Relaxed structures from a DFT study of an adatom of K on free-standing monolayer 2H-MoSe2

They can include metastable forms and reference structures, such as a clean host or a free molecule. Learned potentials proposed many of the starting structures, and made any amorphous part.

A slab (KMo81Se162, charge +1), relaxed in r2SCAN+rVV10:
244
Lattice="29.733 0 0 -14.8665 25.7495 0 0 0 19" pbc="T T F"
Se 0.001 1.907 6.546
Se 3.308 1.909 6.533
Se 6.609 1.91 6.523
Se 9.912 1.91 6.513
Se 13.215 1.909 6.508
Se 16.518 1.909 6.508
Se 19.822 1.909 6.513
Se 23.125 1.911 6.523
Se 26.426 1.91 6.533
Se -1.654 4.766 6.528
Se 1.655 4.766 6.528
Se 4.959 4.767 6.523
Se 8.261 4.769 6.515
Se 11.564 4.77 6.509
Se 14.867 4.769 6.507
Se 18.169 4.77 6.509
Se 21.472 4.769 6.515
Se 24.775 4.768 6.523
Se -3.306 7.627 6.517
Se 0 7.625 6.519
Se 3.306 7.627 6.517
Se 6.609 7.629 6.513
Se 9.913 7.63 6.509
Se 13.215 7.63 6.507
Se 16.518 7.63 6.507
Se 19.82 7.63 6.509
Se 23.123 7.629 6.513
Se -4.957 10.489 6.51
Se -1.652 10.487 6.511
Se 1.652 10.487 6.511
Se 4.957 10.489 6.51
Se 8.261 10.49 6.508
Se 11.564 10.49 6.507
Se 14.867 10.49 6.507
Se 18.169 10.49 6.507
Se 21.472 10.49 6.508
Se -3.305 13.35 6.507
Se 0 13.349 6.507
Se 3.305 13.35 6.507
Se -6.609 13.351 6.507
Se 6.609 13.351 6.507
Se 9.912 13.35 6.508
Se 13.215 13.35 6.509
Se 16.518 13.35 6.509
Se 19.821 13.35 6.508
Se -8.261 16.212 6.51
Se -4.957 16.212 6.507
Se -1.653 16.212 6.505
Se 1.653 16.212 6.505
Se 4.957 16.212 6.507
Se 8.261 16.212 6.51
Se 11.565 16.211 6.513
Se 14.866 16.21 6.515
Se 18.168 16.211 6.513
Se -9.914 19.073 6.517
Se -6.611 19.075 6.511
Se -3.306 19.075 6.507
Se 0 19.074 6.505
Se 3.306 19.075 6.507
Se 6.611 19.075 6.511
Se 9.914 19.073 6.517
Se 13.217 19.071 6.523
Se 16.516 19.071 6.523
Se -11.566 21.933 6.528
Se -8.263 21.937 6.52
Se -4.958 21.937 6.511
Se -1.653 21.936 6.507
Se 1.653 21.936 6.507
Se 4.958 21.937 6.511
Se 8.264 21.937 6.519
Se 11.567 21.933 6.528
Se 14.867 21.93 6.533
Se -13.215 24.796 6.546
Se -9.911 24.799 6.528
Se -6.608 24.799 6.517
Se -3.304 24.798 6.51
Se 0 24.798 6.507
Se 3.304 24.798 6.51
Se 6.609 24.799 6.517
Se 9.912 24.799 6.528
Se 13.216 24.796 6.545
Mo 0 0 8.202
Mo 3.314 0.006 8.193
Mo 6.612 0.002 8.181
Mo 9.913 0.002 8.171
Mo 13.215 0.002 8.165
Mo 16.518 0.002 8.165
Mo 19.82 0.002 8.17
Mo 23.122 0.003 8.18
Mo 26.42 0.006 8.192
Mo 1.663 2.866 8.193
Mo 4.962 2.864 8.187
Mo 8.264 2.864 8.175
Mo 11.565 2.863 8.168
Mo 14.867 2.863 8.165
Mo 18.168 2.863 8.168
Mo 21.47 2.864 8.175
Mo 24.772 2.865 8.186
Mo 28.072 2.866 8.193
Mo -3.308 5.725 8.18
Mo 0 5.721 8.183
Mo 3.308 5.724 8.18
Mo 6.612 5.724 8.175
Mo 9.914 5.724 8.169
Mo 13.216 5.723 8.165
Mo 16.517 5.723 8.165
Mo 19.819 5.724 8.169
Mo 23.121 5.725 8.175
Mo -4.958 8.584 8.171
Mo -1.653 8.582 8.173
Mo 1.653 8.582 8.172
Mo 4.958 8.584 8.171
Mo 8.262 8.584 8.168
Mo 11.564 8.583 8.165
Mo 14.867 8.583 8.165
Mo 18.168 8.583 8.165
Mo 21.471 8.584 8.168
Mo -6.609 11.444 8.166
Mo -3.305 11.443 8.166
Mo 0 11.443 8.166
Mo 3.305 11.443 8.166
Mo 6.609 11.444 8.166
Mo 9.912 11.443 8.165
Mo 13.215 11.443 8.165
Mo 16.518 11.443 8.165
Mo 19.821 11.443 8.165
Mo -8.26 14.304 8.166
Mo -4.957 14.305 8.164
Mo -1.652 14.305 8.163
Mo 1.652 14.305 8.163
Mo 4.957 14.305 8.164
Mo 8.26 14.304 8.166
Mo 11.563 14.302 8.168
Mo 14.866 14.301 8.169
Mo 18.17 14.302 8.168
Mo -9.912 17.163 8.171
Mo -6.609 17.166 8.166
Mo -3.304 17.166 8.163
Mo 0 17.166 8.162
Mo 3.304 17.166 8.163
Mo 6.609 17.166 8.166
Mo 9.912 17.163 8.171
Mo 13.215 17.161 8.175
Mo 16.518 17.161 8.175
Mo -8.261 20.027 8.173
Mo -4.957 20.028 8.166
Mo -1.652 20.028 8.163
Mo 1.652 20.028 8.163
Mo 4.957 20.028 8.166
Mo 8.26 20.026 8.172
Mo 11.563 20.022 8.18
Mo 14.866 20.02 8.186
Mo 18.17 20.022 8.181
Mo -9.912 22.889 8.183
Mo -6.607 22.89 8.173
Mo -3.304 22.89 8.166
Mo 0 22.89 8.164
Mo 3.304 22.89 8.166
Mo 6.608 22.89 8.172
Mo 9.912 22.889 8.182
Mo 13.216 22.878 8.192
Mo 16.519 22.877 8.193
Se 0 1.929 9.842
Se 3.318 1.915 9.849
Se 6.621 1.911 9.838
Se 9.919 1.909 9.829
Se 13.217 1.908 9.823
Se 16.516 1.908 9.823
Se 19.815 1.909 9.828
Se 23.113 1.911 9.837
Se 26.416 1.915 9.848
Se -1.658 4.782 9.841
Se 1.659 4.781 9.841
Se 4.966 4.777 9.837
Se 8.267 4.773 9.83
Se 11.567 4.77 9.825
Se 14.867 4.77 9.823
Se 18.166 4.77 9.825
Se 21.466 4.773 9.83
Se 24.768 4.778 9.837
Se -3.308 7.637 9.832
Se 0 7.636 9.832
Se 3.308 7.637 9.831
Se 6.613 7.635 9.828
Se 9.915 7.632 9.825
Se 13.216 7.63 9.823
Se 16.517 7.63 9.823
Se 19.818 7.632 9.825
Se 23.12 7.635 9.828
Se -4.958 10.494 9.824
Se -1.653 10.494 9.825
Se 1.653 10.494 9.825
Se 4.958 10.494 9.824
Se 8.261 10.492 9.824
Se 11.564 10.49 9.823
Se 14.867 10.489 9.823
Se 18.169 10.49 9.823
Se 21.472 10.492 9.824
Se 9.911 13.349 9.824
Se 13.214 13.347 9.825
Se 16.519 13.347 9.825
Se 19.822 13.349 9.824
Se -6.607 13.351 9.822
Se -3.304 13.353 9.821
Se 0 13.353 9.821
Se 3.304 13.353 9.821
Se 6.607 13.351 9.822
Se -8.257 16.209 9.824
Se -4.955 16.212 9.821
Se -1.652 16.213 9.819
Se 1.652 16.213 9.819
Se 4.955 16.212 9.821
Se 8.257 16.209 9.824
Se 11.561 16.205 9.828
Se 14.866 16.203 9.83
Se 18.172 16.205 9.828
Se -9.907 19.066 9.832
Se -6.605 19.071 9.825
Se -3.302 19.073 9.821
Se 0 19.073 9.819
Se 3.302 19.073 9.821
Se 6.605 19.071 9.825
Se 9.906 19.066 9.831
Se 13.211 19.06 9.837
Se 16.521 19.06 9.838
Se -11.554 21.922 9.842
Se -8.253 21.931 9.832
Se -4.952 21.934 9.825
Se -1.651 21.934 9.821
Se 1.651 21.934 9.821
Se 4.952 21.934 9.825
Se 8.254 21.931 9.832
Se 11.555 21.922 9.841
Se 14.867 21.919 9.848
Se -13.195 24.785 9.842
Se -9.895 24.795 9.842
Se -6.597 24.796 9.832
Se -3.299 24.796 9.824
Se 0 24.796 9.822
Se 3.299 24.796 9.824
Se 6.599 24.796 9.831
Se 9.897 24.795 9.841
Se 13.196 24.785 9.842
K 0.004 -0.001 12.495

A slab (KMo36Se72, net moment 1 μB), relaxed in rev-vdW-DF2:
109
Lattice="19.8217 0 0 -9.9108 17.1661 0 0 0 19" pbc="T T F"
Se 3.31 1.911 6.541
Se 6.61 1.91 6.545
Se 9.911 1.909 6.539
Se 13.212 1.91 6.545
Se 16.512 1.912 6.541
Se -1.655 4.77 6.545
Se 1.654 4.77 6.546
Se 4.959 4.769 6.545
Se 8.26 4.769 6.542
Se 11.561 4.769 6.542
Se 14.862 4.769 6.545
Se -3.304 7.631 6.541
Se 0 7.63 6.539
Se 3.305 7.63 6.541
Se 6.609 7.628 6.54
Se 9.911 7.628 6.542
Se 13.213 7.628 6.54
Se -4.955 10.488 6.541
Se -1.652 10.49 6.539
Se 1.652 10.49 6.539
Se 4.955 10.488 6.541
Se 8.26 10.486 6.546
Se 11.562 10.487 6.545
Se -6.607 13.348 6.545
Se 6.607 13.348 6.544
Se 9.91 13.343 6.541
Se -3.302 13.351 6.539
Se 0 13.352 6.539
Se 3.303 13.35 6.539
Se -4.952 16.214 6.544
Se -1.65 16.212 6.541
Se 1.65 16.213 6.541
Se 4.953 16.214 6.545
Se 0 1.909 6.556
Se -8.258 16.211 6.557
Se 8.258 16.211 6.557
Mo 0 0.001 8.225
Mo 3.316 0.013 8.217
Mo 6.612 0 8.214
Mo 9.911 0.005 8.212
Mo 13.209 0.001 8.214
Mo 16.506 0.014 8.217
Mo 1.67 2.864 8.218
Mo 4.956 2.862 8.218
Mo 8.265 2.862 8.214
Mo 11.557 2.862 8.214
Mo 14.865 2.861 8.218
Mo 18.152 2.865 8.218
Mo -3.307 5.726 8.214
Mo -0.001 5.728 8.214
Mo 3.307 5.726 8.214
Mo 6.611 5.726 8.214
Mo 9.911 5.722 8.214
Mo 13.211 5.726 8.214
Mo -1.649 8.582 8.211
Mo 1.649 8.582 8.212
Mo 4.96 8.58 8.213
Mo 8.257 8.578 8.214
Mo 11.564 8.578 8.214
Mo 14.862 8.58 8.212
Mo -6.605 11.439 8.214
Mo -3.303 11.446 8.211
Mo 0 11.444 8.21
Mo 3.303 11.446 8.211
Mo 6.605 11.44 8.214
Mo 9.911 11.443 8.218
Mo -4.95 14.302 8.214
Mo -1.653 14.303 8.211
Mo 1.653 14.303 8.211
Mo 4.951 14.301 8.214
Mo 8.265 14.287 8.217
Mo 11.557 14.286 8.217
Se -0.001 1.932 9.875
Se 3.315 1.913 9.893
Se 6.615 1.909 9.884
Se 9.911 1.907 9.887
Se 13.207 1.908 9.885
Se 16.507 1.913 9.893
Se -1.657 4.778 9.884
Se 1.656 4.778 9.883
Se 4.96 4.774 9.885
Se 8.261 4.769 9.886
Se 11.561 4.769 9.885
Se 14.861 4.774 9.885
Se -3.304 7.634 9.883
Se 0 7.634 9.885
Se 3.304 7.633 9.883
Se 6.608 7.629 9.887
Se 9.911 7.628 9.886
Se 13.214 7.629 9.887
Se -4.952 10.487 9.883
Se -1.651 10.49 9.882
Se 1.651 10.491 9.882
Se 4.952 10.488 9.883
Se 8.257 10.483 9.885
Se 11.566 10.483 9.885
Se -6.6 13.343 9.883
Se -3.3 13.349 9.884
Se 3.3 13.349 9.884
Se 6.601 13.343 9.884
Se 9.911 13.339 9.894
Se 0 13.351 9.882
Se -8.237 16.2 9.874
Se -4.945 16.212 9.884
Se -1.648 16.21 9.882
Se 1.648 16.211 9.882
Se 4.945 16.212 9.883
Se 8.237 16.2 9.874
K -9.91 17.162 12.461

A slab (KMo81Se162, net moment 1 μB), relaxed in r2SCAN+rVV10:
244
Lattice="29.733 0 0 -14.8665 25.7495 0 0 0 19" pbc="T T F"
Se -3.304 13.352 6.55
Se 0 13.352 6.55
Se 3.304 13.352 6.55
Se -4.956 16.212 6.55
Se -1.652 16.212 6.549
Se 1.652 16.212 6.549
Se 4.956 16.212 6.55
Se -3.304 19.074 6.55
Se 0 19.074 6.549
Se 3.304 19.074 6.55
Se -1.652 21.935 6.55
Se 1.652 21.935 6.55
Se 0 1.91 6.581
Se 3.311 1.911 6.566
Se 6.612 1.91 6.562
Se 9.914 1.91 6.554
Se 13.215 1.909 6.551
Se 16.517 1.909 6.551
Se 19.819 1.909 6.554
Se 23.121 1.91 6.562
Se 26.422 1.912 6.566
Se -1.656 4.771 6.564
Se 1.656 4.771 6.565
Se 4.96 4.771 6.562
Se 8.263 4.77 6.555
Se 11.565 4.77 6.552
Se 14.867 4.77 6.551
Se 18.168 4.77 6.552
Se 21.47 4.771 6.555
Se 24.773 4.771 6.562
Se -3.306 7.632 6.556
Se 0 7.63 6.558
Se 3.306 7.631 6.556
Se 6.61 7.631 6.554
Se 9.913 7.631 6.552
Se 13.215 7.63 6.551
Se 16.518 7.63 6.551
Se 19.82 7.631 6.552
Se 23.123 7.631 6.554
Se -4.957 10.492 6.552
Se -1.653 10.491 6.552
Se 1.653 10.491 6.552
Se 4.957 10.492 6.552
Se 8.261 10.491 6.551
Se 11.564 10.49 6.551
Se 14.867 10.49 6.551
Se 18.169 10.49 6.551
Se 21.472 10.491 6.551
Se 13.215 13.349 6.552
Se 16.518 13.349 6.552
Se -6.608 13.351 6.55
Se 6.608 13.351 6.55
Se 9.912 13.35 6.551
Se 19.821 13.35 6.551
Se -8.259 16.211 6.552
Se 8.259 16.211 6.552
Se 11.564 16.209 6.555
Se 14.866 16.209 6.555
Se 18.169 16.209 6.555
Se -9.91 19.07 6.556
Se -6.607 19.072 6.552
Se 6.607 19.073 6.552
Se 9.91 19.07 6.556
Se 13.215 19.068 6.563
Se 16.519 19.068 6.562
Se -11.562 21.93 6.564
Se -8.258 21.934 6.558
Se -4.955 21.935 6.552
Se 4.955 21.935 6.552
Se 8.258 21.933 6.559
Se 11.563 21.93 6.564
Se 14.866 21.926 6.566
Se -13.212 24.794 6.582
Se -9.906 24.798 6.563
Se -6.604 24.797 6.556
Se -3.302 24.796 6.552
Se 0 24.797 6.55
Se 3.302 24.796 6.552
Se 6.604 24.797 6.556
Se 9.907 24.798 6.564
Se 13.212 24.794 6.581
Mo 0 0.001 8.234
Mo 3.32 0.009 8.224
Mo 6.616 0 8.217
Mo 9.915 0.002 8.21
Mo 13.216 0.001 8.208
Mo 16.517 0.001 8.208
Mo 19.818 0.001 8.211
Mo 23.117 0 8.217
Mo 26.414 0.01 8.224
Mo 1.668 2.869 8.225
Mo 4.963 2.865 8.222
Mo 8.266 2.865 8.214
Mo 11.566 2.863 8.209
Mo 14.867 2.862 8.208
Mo 18.167 2.863 8.209
Mo 21.467 2.865 8.214
Mo 24.77 2.865 8.222
Mo 28.065 2.87 8.225
Mo -3.308 5.73 8.217
Mo -0.001 5.726 8.218
Mo 3.308 5.729 8.217
Mo 6.614 5.726 8.214
Mo 9.915 5.724 8.21
Mo 13.216 5.724 8.208
Mo 16.517 5.724 8.208
Mo 19.818 5.724 8.21
Mo 23.119 5.726 8.214
Mo -4.959 8.586 8.211
Mo -1.654 8.586 8.212
Mo 1.654 8.586 8.212
Mo 4.959 8.586 8.211
Mo 8.262 8.585 8.209
Mo 11.565 8.584 8.208
Mo 14.867 8.583 8.208
Mo 18.168 8.584 8.208
Mo 21.471 8.585 8.209
Mo -6.609 11.445 8.208
Mo -3.304 11.446 8.208
Mo 0 11.445 8.208
Mo 3.304 11.446 8.208
Mo 6.609 11.445 8.208
Mo 9.912 11.444 8.208
Mo 13.215 11.442 8.208
Mo 16.518 11.442 8.208
Mo 19.821 11.444 8.208
Mo -8.259 14.303 8.208
Mo -4.956 14.305 8.206
Mo -1.652 14.306 8.206
Mo 1.652 14.306 8.206
Mo 4.956 14.305 8.206
Mo 8.259 14.303 8.208
Mo 11.562 14.302 8.209
Mo 14.866 14.301 8.21
Mo 18.17 14.302 8.209
Mo -9.91 17.161 8.211
Mo -6.606 17.165 8.208
Mo -3.303 17.166 8.206
Mo 0 17.166 8.205
Mo 3.303 17.166 8.206
Mo 6.606 17.165 8.208
Mo 9.91 17.162 8.211
Mo 13.215 17.158 8.214
Mo 16.518 17.158 8.214
Mo -11.558 20.02 8.217
Mo -8.257 20.023 8.212
Mo -4.955 20.027 8.207
Mo -1.651 20.027 8.206
Mo 1.651 20.027 8.206
Mo 4.955 20.027 8.208
Mo 8.257 20.023 8.212
Mo 11.559 20.02 8.217
Mo 14.867 20.019 8.222
Mo -9.908 22.887 8.218
Mo -6.603 22.888 8.211
Mo -3.302 22.888 8.208
Mo 0 22.889 8.206
Mo 3.302 22.888 8.208
Mo 6.603 22.889 8.211
Mo 9.908 22.886 8.218
Mo 13.215 22.869 8.225
Mo 16.518 22.869 8.224
Se -0.001 1.934 9.869
Se 3.318 1.914 9.881
Se 6.621 1.91 9.872
Se 9.918 1.909 9.867
Se 13.217 1.908 9.865
Se 16.516 1.908 9.865
Se 19.815 1.909 9.867
Se 23.112 1.91 9.872
Se 26.415 1.915 9.881
Se -1.659 4.783 9.875
Se 1.659 4.783 9.874
Se 4.964 4.778 9.873
Se 8.267 4.773 9.869
Se 11.567 4.77 9.866
Se 14.867 4.77 9.865
Se 18.166 4.77 9.866
Se 21.466 4.773 9.869
Se 24.768 4.778 9.872
Se -3.307 7.639 9.87
Se 0 7.638 9.869
Se 3.308 7.638 9.87
Se 6.612 7.635 9.867
Se 9.914 7.632 9.866
Se 13.216 7.63 9.865
Se 16.517 7.63 9.865
Se 19.819 7.632 9.866
Se 23.121 7.635 9.867
Se -4.957 10.495 9.865
Se -1.653 10.495 9.866
Se 1.653 10.495 9.866
Se 4.957 10.495 9.865
Se 8.261 10.492 9.865
Se 11.564 10.49 9.865
Se 14.867 10.489 9.865
Se 18.169 10.49 9.865
Se 21.472 10.492 9.865
Se 9.91 13.349 9.865
Se 13.214 13.347 9.866
Se 16.519 13.347 9.866
Se 19.823 13.349 9.865
Se -6.607 13.352 9.864
Se -3.303 13.354 9.863
Se 0 13.354 9.862
Se 3.303 13.354 9.863
Se 6.607 13.352 9.864
Se -8.256 16.209 9.865
Se -4.954 16.212 9.863
Se -1.651 16.213 9.862
Se 1.651 16.213 9.862
Se 4.954 16.212 9.863
Se 8.256 16.209 9.865
Se 11.561 16.205 9.868
Se 14.866 16.204 9.87
Se 18.172 16.205 9.867
Se -9.905 19.065 9.87
Se -6.603 19.07 9.865
Se -3.302 19.073 9.862
Se 0 19.073 9.862
Se 3.302 19.073 9.862
Se 6.603 19.07 9.865
Se 9.905 19.065 9.87
Se 13.21 19.061 9.872
Se 16.523 19.061 9.872
Se -11.553 21.921 9.874
Se -8.251 21.93 9.868
Se -4.951 21.933 9.865
Se -1.65 21.934 9.863
Se 1.65 21.934 9.863
Se 4.951 21.933 9.866
Se 8.252 21.93 9.868
Se 11.554 21.922 9.875
Se 14.866 21.919 9.882
Se -13.191 24.782 9.867
Se -9.895 24.795 9.874
Se -6.597 24.794 9.869
Se -3.299 24.795 9.865
Se 0 24.796 9.864
Se 3.299 24.795 9.865
Se 6.597 24.795 9.869
Se 9.895 24.795 9.874
Se 13.191 24.782 9.868
K -14.865 25.746 12.451
